Relaxed structures: R-3m PtCoO2(0001) on Aea2 Si2CN4(100)

5 cells of PtCoO2(0001) on 1 of Si2CN4(100), with [10-10] along [001]; the film is strained by −0.9% and −1.0% in the plane and +0.5% along its normal. The learned potential PET-MAD placed the film on the substrate, for up to three pairs of terminations. DFT then relaxed up to 6 Å on each side of the interface, with the rest of the substrate held and the rest of the film rigid, and the same atoms of each slab alone.

The interface (7 C, 10 Co, 28 N, 20 O, 10 Pt and 14 Si atoms), relaxed in r2SCAN+rVV10:
89
Lattice="4.8351 0 0 2.4176 6.9684 0 0 0 43.2" pbc="T T F"
N 4.102 2.68 7.008
N 1.886 0.836 7.433
Si 2.612 2.332 7.501
N 4.683 5.425 7.494
C 4.548 6.603 7.464
Si 4.814 3.79 8.024
N 1.663 3.497 8.3
N 4.098 3.741 9.639
Si 2.419 4.102 9.758
N 2.147 5.763 9.941
C 7.036 6.93 10.241
N 4.607 1.131 10.527
Si 4.84 2.788 10.867
N 1.672 3.189 11.026
N 4.098 3.167 12.377
Si 2.423 2.816 12.532
N 2.144 1.196 12.916
C 2.175 0 13.057
N 4.561 5.772 13.198
Si 4.841 4.153 13.583
N 1.681 3.801 13.737
N 4.098 3.801 15.101
Si 2.423 4.153 15.255
N 2.144 5.772 15.639
C 4.593 0 15.781
N 4.561 1.196 15.922
Si 4.841 2.816 16.306
N 1.681 3.167 16.461
N 4.098 3.167 17.824
Si 2.423 2.816 17.978
N 2.144 1.196 18.363
C 2.175 0 18.504
N 4.561 5.772 18.645
Si 4.841 4.153 19.03
N 1.681 3.801 19.184
N 4.093 3.788 20.543
Si 2.426 4.2 20.684
N 2.191 5.86 21.005
C 4.601 0.052 21.331
N 4.537 1.211 21.682
Si 4.829 2.886 21.824
N 1.684 3.22 21.901
N 4.657 6.293 23.234
N 4.088 3.478 23.288
Si 2.406 3.18 23.474
C 2.189 0.44 23.655
N 2.093 1.573 24.187
Si 4.84 4.794 24.202
N 1.66 4.368 24.384
Pt 1.966 1.349 26.303
Pt 4.325 5.375 26.314
Pt 4.375 2.648 26.367
Pt 1.886 4.195 26.377
Pt 6.794 6.919 26.369
O 1.924 1.329 28.338
O 4.34 2.731 28.416
O 1.926 4.133 28.415
O 6.754 6.904 28.425
O 4.32 5.526 28.451
Co 5.15 1.337 29.366
Co 2.724 2.729 29.366
Co 5.142 4.131 29.39
Co 2.726 5.518 29.401
Co 5.137 6.911 29.379
O 3.54 1.342 30.349
O 1.122 2.724 30.353
O 3.527 4.113 30.365
O 5.938 5.525 30.369
O 3.534 6.924 30.363
Pt 3.53 1.337 32.367
Pt 1.113 2.73 32.367
Pt 3.53 4.124 32.367
Pt 5.948 5.518 32.367
Pt 3.53 6.911 32.367
O 3.526 1.331 34.335
O 1.108 2.725 34.335
O 3.526 4.119 34.335
O 5.944 5.512 34.335
O 3.526 6.906 34.335
Co 1.916 1.331 35.345
Co 4.333 2.725 35.345
Co 1.916 4.118 35.345
Co 4.333 5.512 35.345
Co 6.751 6.906 35.345
O 5.14 1.33 36.227
O 2.722 2.724 36.227
O 5.14 4.118 36.227
O 2.722 5.511 36.227
O 5.14 6.905 36.227

The strained slab of R-3m PtCoO2(0001) alone (10 Co, 20 O and 10 Pt atoms), relaxed in r2SCAN+rVV10:
40
Lattice="4.8351 0 0 2.4176 6.9684 0 0 0 23.04" pbc="T T F"
Pt 1.914 1.346 6.606
Pt 4.332 2.739 6.605
Pt 1.914 4.133 6.605
Pt 4.332 5.527 6.605
Pt 6.749 6.92 6.606
O 1.919 1.343 8.645
O 4.337 2.736 8.646
O 1.919 4.13 8.646
O 4.337 5.524 8.645
O 6.755 6.917 8.645
Co 5.143 1.343 9.62
Co 2.726 2.736 9.621
Co 5.143 4.13 9.62
Co 2.726 5.524 9.62
Co 5.143 6.917 9.62
O 3.532 1.343 10.605
O 1.115 2.736 10.605
O 3.533 4.13 10.605
O 5.95 5.524 10.605
O 3.532 6.917 10.605
Pt 3.529 1.336 12.613
Pt 1.111 2.73 12.613
Pt 3.529 4.123 12.613
Pt 5.947 5.517 12.613
Pt 3.529 6.911 12.613
O 3.525 1.331 14.582
O 1.107 2.724 14.582
O 3.525 4.118 14.582
O 5.942 5.512 14.582
O 3.525 6.905 14.582
Co 1.914 1.331 15.592
Co 4.332 2.724 15.592
Co 1.914 4.118 15.592
Co 4.332 5.512 15.592
Co 6.749 6.905 15.592
O 5.138 1.33 16.474
O 2.72 2.724 16.474
O 5.138 4.117 16.474
O 2.72 5.511 16.474
O 5.138 6.905 16.474
